Relaxed structures: P63/m LaBr3(10-10) on Fd-3m Si(111)

3 cells of LaBr3(10-10) on 8 of Si(111), with [1-210] along [10-1]; the film is strained by −1.8% and −3.7% in the plane and +2.9% along its normal. The learned potential PET-MAD placed the film on the substrate, for up to three pairs of terminations. DFT then relaxed up to 6 Å on each side of the interface, with the rest of the substrate held and the rest of the film rigid, and the same atoms of each slab alone.

The interface (54 Br, 8 H, 18 La and 128 Si atoms), relaxed in r2SCAN+rVV10:
208
Lattice="7.6806 0 0 0 13.3032 0 0 0 60.48" pbc="T T F"
H 0.012 0.006 7.066
H 3.852 0.006 7.066
H 1.932 3.332 7.066
H 5.772 3.332 7.066
H 0.012 6.657 7.066
H 3.852 6.657 7.066
H 1.932 9.983 7.066
H 5.772 9.983 7.066
Si 0.009 0.004 8.559
Si 3.849 0.004 8.559
Si 1.929 3.33 8.559
Si 5.769 3.33 8.559
Si 0.009 6.655 8.559
Si 3.849 6.655 8.559
Si 1.929 9.981 8.559
Si 5.769 9.981 8.559
Si 1.928 1.111 9.316
Si 5.768 1.111 9.316
Si 0.008 4.437 9.316
Si 3.848 4.437 9.316
Si 1.928 7.763 9.316
Si 5.768 7.763 9.316
Si 0.008 11.088 9.316
Si 3.848 11.088 9.316
Si 1.929 1.112 11.665
Si 5.77 1.112 11.665
Si 0.009 4.438 11.665
Si 3.85 4.438 11.665
Si 1.929 7.764 11.665
Si 5.77 7.764 11.665
Si 0.009 11.09 11.665
Si 3.85 11.09 11.665
Si 0.01 2.22 12.444
Si 3.85 2.22 12.444
Si 1.93 5.546 12.444
Si 5.77 5.546 12.444
Si 0.01 8.872 12.444
Si 3.85 8.872 12.444
Si 1.93 12.198 12.444
Si 5.77 12.198 12.444
Si 0 2.217 14.791
Si 3.84 2.217 14.791
Si 1.92 5.543 14.791
Si 5.76 5.543 14.791
Si 0 8.869 14.791
Si 3.84 8.869 14.791
Si 1.92 12.195 14.791
Si 5.76 12.195 14.791
Si 0 0 15.575
Si 3.84 0 15.575
Si 1.92 3.326 15.575
Si 5.76 3.326 15.575
Si 0 6.652 15.575
Si 3.84 6.652 15.575
Si 1.92 9.977 15.575
Si 5.76 9.977 15.575
Si 0 0 17.926
Si 3.84 0 17.926
Si 1.92 3.326 17.926
Si 5.76 3.326 17.926
Si 0 6.652 17.926
Si 3.84 6.652 17.926
Si 1.92 9.977 17.926
Si 5.76 9.977 17.926
Si 1.92 1.109 18.71
Si 5.76 1.109 18.71
Si 0 4.434 18.71
Si 3.84 4.434 18.71
Si 1.92 7.76 18.71
Si 5.76 7.76 18.71
Si 0 11.086 18.71
Si 3.84 11.086 18.71
Si 1.92 1.109 21.062
Si 5.76 1.109 21.062
Si 0 4.434 21.062
Si 3.84 4.434 21.062
Si 1.92 7.76 21.062
Si 5.76 7.76 21.062
Si 0 11.086 21.062
Si 3.84 11.086 21.062
Si 0 2.217 21.846
Si 3.84 2.217 21.846
Si 1.92 5.543 21.846
Si 5.76 5.543 21.846
Si 0 8.869 21.846
Si 3.84 8.869 21.846
Si 1.92 12.195 21.846
Si 5.76 12.195 21.846
Si 0 2.217 24.198
Si 3.84 2.217 24.198
Si 1.92 5.543 24.198
Si 5.76 5.543 24.198
Si 0 8.869 24.198
Si 3.84 8.869 24.198
Si 1.92 12.195 24.198
Si 5.76 12.195 24.198
Si 0 0 24.982
Si 3.84 0 24.982
Si 1.92 3.326 24.982
Si 5.76 3.326 24.982
Si 0 6.652 24.982
Si 3.84 6.652 24.982
Si 1.92 9.977 24.982
Si 5.76 9.977 24.982
Si 0.035 0.028 27.34
Si 5.78 3.343 27.335
Si 0.02 6.609 27.346
Si 3.832 6.701 27.34
Si 1.877 9.977 27.337
Si 5.776 9.972 27.317
Si 3.825 13.29 27.34
Si 1.933 3.32 27.355
Si 5.758 1.112 28.052
Si 3.851 4.48 28.064
Si 5.8 7.754 28.079
Si 3.829 11.044 28.069
Si 7.656 11.124 28.131
Si 1.952 1.126 28.211
Si 0.029 4.407 28.21
Si 1.888 7.768 28.185
Si 5.817 1.146 30.39
Si 3.927 4.564 30.422
Si 5.922 7.72 30.406
Si 3.714 11.04 30.419
Si 0.06 11.093 30.49
Si 1.851 1.052 30.61
Si 7.579 4.257 30.638
Si 1.734 7.838 30.619
Si 1.841 5.517 30.868
Si 5.697 12.171 30.897
Si 3.846 2.285 30.971
Si 3.9 8.736 30.971
Si 1.924 12.157 31.436
Si 5.809 5.6 31.453
Si 7.617 2.053 31.59
Si 7.539 9.022 31.565
Br 4.473 2.942 33.31
Br 4.293 8.216 33.338
Br 5.074 12.281 33.292
La 5.943 5.581 34.643
Br 0.509 3.554 34.666
Br 0.5 7.634 34.704
Br 0.608 12.219 34.748
La 6.343 1.201 34.981
La 6.286 9.966 34.96
Br 3.061 5.578 35.398
Br 3.121 1.086 35.588
Br 3.127 10.112 35.613
Br 5.401 3.453 36.841
Br 5.384 7.719 36.832
Br 5.466 12.243 36.928
La 2.388 3.393 37.497
La 2.371 7.786 37.497
La 2.384 12.248 37.544
Br 0.282 1.217 37.683
Br 0.344 5.581 37.722
Br 0.272 9.963 37.67
Br 3.72 1.16 39.203
Br 3.72 5.594 39.203
Br 3.72 10.029 39.203
Br 1.17 3.36 40.398
Br 1.17 7.794 40.398
Br 1.17 12.228 40.398
Br 4.505 3.373 41.922
Br 4.505 7.807 41.922
Br 4.505 12.242 41.922
La 2.438 1.149 42.124
La 2.438 5.584 42.124
La 2.438 10.018 42.124
Br 7.082 1.15 42.569
Br 7.082 5.584 42.569
Br 7.082 10.018 42.569
Br 1.648 3.369 44.135
Br 1.648 7.803 44.135
Br 1.648 12.238 44.135
La 6.293 3.368 44.58
La 6.293 7.803 44.58
La 6.293 12.237 44.58
Br 4.225 1.148 44.783
Br 4.225 5.582 44.783
Br 4.225 10.016 44.783
Br 7.56 1.16 46.308
Br 7.56 5.594 46.308
Br 7.56 10.029 46.308
Br 5.01 3.36 47.503
Br 5.01 7.794 47.503
Br 5.01 12.228 47.503
Br 0.662 3.36 49.014
Br 0.662 7.795 49.014
Br 0.662 12.229 49.014
La 6.274 1.143 49.219
La 6.274 5.578 49.219
La 6.274 10.012 49.219
Br 3.24 1.145 49.625
Br 3.24 5.58 49.625
Br 3.24 10.014 49.625
Br 5.482 3.363 51.215
Br 5.482 7.797 51.215
Br 5.482 12.231 51.215
La 2.485 3.367 51.627
La 2.485 7.801 51.627
La 2.485 12.236 51.627
Br 0.358 1.147 51.899
Br 0.358 5.581 51.899
Br 0.358 10.015 51.899
Br 3.463 1.148 53.421
Br 3.463 5.582 53.421
Br 3.463 10.017 53.421

The strained slab of P63/m LaBr3(10-10) alone (54 Br and 18 La atoms), relaxed in r2SCAN+rVV10:
72
Lattice="7.6806 0 0 0 13.3032 0 0 0 33.6" pbc="T T F"
Br 5.305 3.36 6.742
Br 5.306 7.794 6.742
Br 5.306 12.229 6.742
Br 0.726 3.359 8.257
Br 0.725 7.793 8.256
Br 0.725 12.229 8.256
La 6.275 1.143 8.553
La 6.276 5.577 8.552
La 6.276 10.011 8.552
Br 3.281 1.145 8.928
Br 3.282 5.579 8.928
Br 3.282 10.013 8.928
Br 5.528 3.36 10.556
Br 5.528 7.795 10.555
Br 5.528 12.228 10.555
La 2.49 3.362 10.926
La 2.49 7.797 10.926
La 2.49 12.231 10.926
Br 0.416 1.143 11.143
Br 0.416 5.577 11.143
Br 0.417 10.012 11.143
Br 3.745 1.148 12.655
Br 3.745 5.582 12.655
Br 3.745 10.017 12.655
Br 1.195 3.348 13.849
Br 1.195 7.782 13.849
Br 1.195 12.216 13.849
Br 4.531 3.361 15.373
Br 4.531 7.795 15.373
Br 4.531 12.23 15.373
La 2.464 1.137 15.576
La 2.464 5.572 15.576
La 2.464 10.006 15.576
Br 7.108 1.138 16.021
Br 7.108 5.572 16.021
Br 7.108 10.007 16.021
Br 1.674 3.357 17.587
Br 1.674 7.791 17.587
Br 1.674 12.226 17.587
La 6.319 3.356 18.032
La 6.319 7.79 18.032
La 6.319 12.225 18.032
Br 4.251 1.136 18.235
Br 4.251 5.57 18.235
Br 4.251 10.004 18.235
Br 7.586 1.148 19.76
Br 7.586 5.582 19.76
Br 7.586 10.017 19.76
Br 5.036 3.348 20.954
Br 5.036 7.782 20.954
Br 5.036 12.216 20.954
Br 0.688 3.348 22.465
Br 0.688 7.783 22.465
Br 0.688 12.217 22.465
La 6.299 1.131 22.671
La 6.299 5.566 22.671
La 6.299 10 22.671
Br 3.266 1.133 23.076
Br 3.266 5.568 23.076
Br 3.266 10.002 23.076
Br 5.508 3.351 24.666
Br 5.508 7.785 24.666
Br 5.508 12.219 24.666
La 2.511 3.355 25.079
La 2.511 7.789 25.079
La 2.511 12.223 25.079
Br 0.384 1.135 25.35
Br 0.384 5.569 25.35
Br 0.384 10.003 25.35
Br 3.489 1.136 26.873
Br 3.489 5.571 26.873
Br 3.489 10.005 26.873
